Relaxed structures: GaP/AlP on GaAs0.6875P0.3125(001)

Each layer is strained to the substrate's lattice, and an alloy is one quasirandom cell.

Bulk GaP, strained in its (001) plane (GaP), relaxed in r2SCAN+rVV10:
{"group": "I-4m2", "cell": {"a": 3.948, "c": 5.299}, "sites": [["Ga", "2a", 0, 0, 0], ["P", "2d", 0, 0.5, 0.75]]}

Bulk AlP, strained in its (001) plane (AlP), relaxed in r2SCAN+rVV10:
{"group": "I-4m2", "cell": {"a": 3.948, "c": 5.338}, "sites": [["Al", "2a", 0, 0, 0], ["P", "2d", 0, 0.5, 0.75]]}

A superlattice of the two layers (6 Al, 6 Ga and 12 P atoms), relaxed in r2SCAN:
24
Lattice="3.9485 0 0 0 3.9485 0 0 0 31.91" pbc="T T T"
Ga 0 0 0.651
P 1.974 0 1.98
Ga 1.974 1.974 3.306
P 0 1.974 4.632
Ga 0 0 5.957
P 1.974 0 7.283
Ga 1.974 1.974 8.609
P 0 1.974 9.935
Ga 0 0 11.261
P 1.974 0 12.587
Ga 1.974 1.974 13.914
P 0 1.974 15.248
Al 0 0 16.574
P 1.974 0 17.905
Al 1.974 1.974 19.238
P 0 1.974 20.571
Al 0 0 21.904
P 1.974 0 23.238
Al 1.974 1.974 24.571
P 0 1.974 25.904
Al 0 0 27.238
P 1.974 0 28.571
Al 1.974 1.974 29.902
P 0 1.974 31.228
